Relaxed structures from a DFT study of a vacancy of Zr in HfZrO4 (Pc); polar orthorhombic phase, Hf and Zr in alternate (001) planes

They can include metastable forms, forms that only their symmetry keeps from distorting, and reference structures, such as a clean host or a free molecule. Many lattices were held, and may come from another functional. Learned potentials proposed many of the starting structures, and made any amorphous part.

A supercell with the defect (24 Hf, 96 O and 23 Zr atoms, charge -1, net moment 1 μB), relaxed in HSE06:
143
Lattice="-5.2731 -10.1022 5.0861 -5.25 5.0511 -10.1482 5.2808 -5.0511 -10.1641" pbc="T T T"
O -1.383 -4.872 -16.462
O -1.441 0.277 -16.389
O -0.718 -2.193 -15.509
Hf -2.423 -6.267 -15.174
Hf 0.202 -3.852 -15.176
Hf -2.371 -1.158 -15.217
O -3.804 -5.225 -13.963
O -3.812 -0.174 -13.957
O -1.184 -4.871 -13.93
O -1.184 0.216 -13.906
O -4.553 -7.896 -13.424
O -1.885 -7.253 -13.429
O -4.556 -2.884 -13.422
O 0.703 -2.931 -13.311
O -1.999 -2.107 -13.237
Zr -2.808 -8.979 -12.668
Zr -0.146 -6.244 -12.674
Zr -2.77 -3.858 -12.651
Zr 2.495 -3.854 -12.714
Zr -0.17 -1.198 -12.688
Zr -2.767 1.183 -12.677
Zr -5.402 -6.243 -12.65
O 3.887 -4.879 -11.514
O -3.878 -10.228 -11.361
O -1.314 -9.901 -11.422
O -4.036 -5.188 -11.396
O 1.264 -5.235 -11.414
O -1.388 -4.87 -11.39
O -4.039 -0.204 -11.402
O -1.415 0.196 -11.364
O -3.368 -7.834 -10.896
O 1.936 -2.869 -10.854
O -5.979 -2.186 -10.875
O -5.96 -7.229 -10.84
O -0.692 -7.235 -10.845
O -3.339 -2.838 -10.817
O -0.716 -2.173 -10.789
O -3.417 2.214 -10.835
Hf -5.149 1.157 -10.272
Hf -2.474 -11.227 -10.204
Hf -5.073 -9.009 -10.213
Hf 0.219 -8.922 -10.157
Hf 2.849 -6.117 -10.239
Hf -2.445 -6.232 -10.131
Hf -5.073 -3.856 -10.131
Hf 0.203 -3.872 -10.144
Hf -2.439 -1.152 -10.11
O 3.895 -4.74 -9.035
O -3.847 -10.317 -8.866
O -1.202 -9.911 -8.897
O 1.426 -5.326 -8.885
O -3.812 -5.204 -8.871
O -6.432 -4.864 -8.867
O -1.185 -4.846 -8.869
O -3.851 0.138 -8.857
O -6.479 0.18 -8.896
O -1.144 0.161 -8.856
O -1.933 -12.276 -8.366
O -4.537 -7.922 -8.359
O 3.658 -7.315 -8.351
O 0.721 -2.913 -8.353
O -4.533 -2.791 -8.357
O 0.82 -7.919 -8.345
O -7.206 -7.213 -8.311
O -1.891 -7.239 -8.342
O -7.185 -2.172 -8.343
O -1.954 -2.127 -8.299
O -5.603 2.425 -8.301
Zr -0.196 -11.325 -7.61
Zr -2.802 -8.934 -7.614
Zr -5.408 -6.263 -7.608
Zr -0.137 -6.228 -7.612
Zr -8.05 -3.863 -7.589
Zr -2.772 -3.861 -7.596
Zr 2.561 -3.937 -7.618
Zr -5.418 -1.158 -7.575
Zr -0.093 -1.235 -7.608
Zr 2.401 -9.043 -7.536
Zr -2.631 1.16 -7.479
O -9.312 -5.233 -6.365
O -4.053 -10.289 -6.328
O 1.22 -10.285 -6.343
O -1.41 -9.928 -6.33
O -4.04 -5.238 -6.331
O 1.226 -5.226 -6.349
O -6.667 -4.851 -6.321
O -1.404 -4.882 -6.338
O -3.993 -0.208 -6.339
O -1.35 0.141 -6.32
O -0.717 -12.312 -5.797
O -3.349 -7.907 -5.797
O 1.917 -7.903 -5.827
O -5.991 -7.263 -5.796
O -0.708 -7.252 -5.785
O -3.347 -2.883 -5.775
O -8.617 -2.821 -5.829
O 1.888 -2.817 -5.786
O -5.962 -2.195 -5.79
O -0.724 -2.219 -5.8
O -3.353 2.169 -5.785
Hf -5.08 -8.936 -5.07
Hf 0.183 -8.924 -5.057
Hf -7.731 -6.206 -5.075
Hf -2.443 -6.23 -5.075
Hf -5.083 -3.895 -5.06
Hf 0.215 -3.881 -5.08
Hf -2.453 -1.204 -5.066
Hf 0.182 -14.028 -5.005
Hf -2.43 -11.303 -5.048
O -8.971 -5.087 -3.924
O -1.192 0.177 -3.852
O -3.813 -10.283 -3.813
O -1.186 -9.915 -3.804
O -3.802 -5.227 -3.806
O -6.4 -4.932 -3.805
O -1.185 -4.879 -3.821
O -3.82 -0.202 -3.798
O -4.577 -7.925 -3.273
O -7.316 -7.241 -3.262
O -1.931 -7.233 -3.273
O -4.555 -2.879 -3.254
O 0.7 -2.891 -3.253
O -1.929 -2.182 -3.292
O -1.945 -12.235 -3.214
Zr -0.144 -6.248 -2.569
Zr -0.139 -1.169 -2.575
Zr -2.779 -8.933 -2.539
Zr -5.4 -6.235 -2.521
Zr -2.786 -3.848 -2.536
O -4.033 -10.275 -1.267
O -4.017 -5.244 -1.25
O -1.398 -4.87 -1.276
O -1.414 -9.895 -1.244
O -6.035 -7.297 -0.777
O -0.772 -2.195 -0.786
O -3.363 -7.896 -0.729
O -3.34 -2.854 -0.702
Hf -2.433 -11.292 0.002
Hf -5.067 -8.926 0.004
Hf -2.451 -6.244 0.005
O -3.828 -10.277 1.248
O -3.869 -5.277 1.276
O -4.576 -7.926 1.785
